Relaxed crystal structures

W2ReB (Pnma), relaxed in r2SCAN:
{"group": "Pnma", "cell": {"a": 5.624, "b": 7.423, "c": 4.981}, "sites": [["Re", "4c", 0.028, 0.25, 0.1577], ["W", "8d", 0.1802, 0.0615, 0.6594], ["B", "4c", 0.3712, 0.25, 0.9394]]}

W2OsB (Pnma), relaxed in r2SCAN:
{"group": "Pnma", "cell": {"a": 5.519, "b": 7.38, "c": 5.061}, "sites": [["Os", "4c", 0.0241, 0.25, 0.16], ["W", "8d", 0.1879, 0.0655, 0.6504], ["B", "4c", 0.3639, 0.25, 0.9491]]}

W2OsB (P212121), no spin, relaxed in r2SCAN:
{"group": "P2_12_12_1", "cell": {"a": 5.585, "b": 7.499, "c": 4.9}, "sites": [["W", "4a", 0.0275, 0.2522, 0.4019], ["W", "4a", 0.1732, 0.0529, 0.8965], ["Os", "4a", 0.191, 0.4299, 0.9214], ["B", "4a", 0.3841, 0.2393, 0.1678]]}

NbRe2B (Pnma), relaxed in r2SCAN:
{"group": "Pnma", "cell": {"a": 5.823, "b": 7.245, "c": 4.972}, "sites": [["Nb", "4c", 0.021, 0.25, 0.1289], ["Re", "8d", 0.1779, 0.0514, 0.6541], ["B", "4c", 0.391, 0.25, 0.9078]]}

WOs2B (Pnma), relaxed in r2SCAN:
{"group": "Pnma", "cell": {"a": 5.343, "b": 7.707, "c": 4.829}, "sites": [["W", "4c", 0.0303, 0.25, 0.1621], ["Os", "8d", 0.1841, 0.0599, 0.6669], ["B", "4c", 0.388, 0.25, 0.8975]]}

WRe2C (Pnma), relaxed in r2SCAN:
{"group": "Pnma", "cell": {"a": 5.34, "b": 7.758, "c": 4.828}, "sites": [["W", "4c", 0.039, 0.25, 0.1716], ["Re", "8d", 0.1866, 0.0724, 0.6713], ["C", "4c", 0.3915, 0.25, 0.9158]]}

HfRe2B (Pnma), relaxed in r2SCAN:
{"group": "Pnma", "cell": {"a": 6.031, "b": 7.333, "c": 4.953}, "sites": [["Hf", "4c", 0.0132, 0.25, 0.1109], ["Re", "8d", 0.1719, 0.053, 0.6453], ["B", "4c", 0.3883, 0.25, 0.9012]]}

HfOs2B (Pnma), relaxed in r2SCAN:
{"group": "Pnma", "cell": {"a": 5.752, "b": 7.356, "c": 5.038}, "sites": [["Hf", "4c", 0.0183, 0.25, 0.1264], ["Os", "8d", 0.1786, 0.0492, 0.6579], ["B", "4c", 0.3956, 0.25, 0.8978]]}
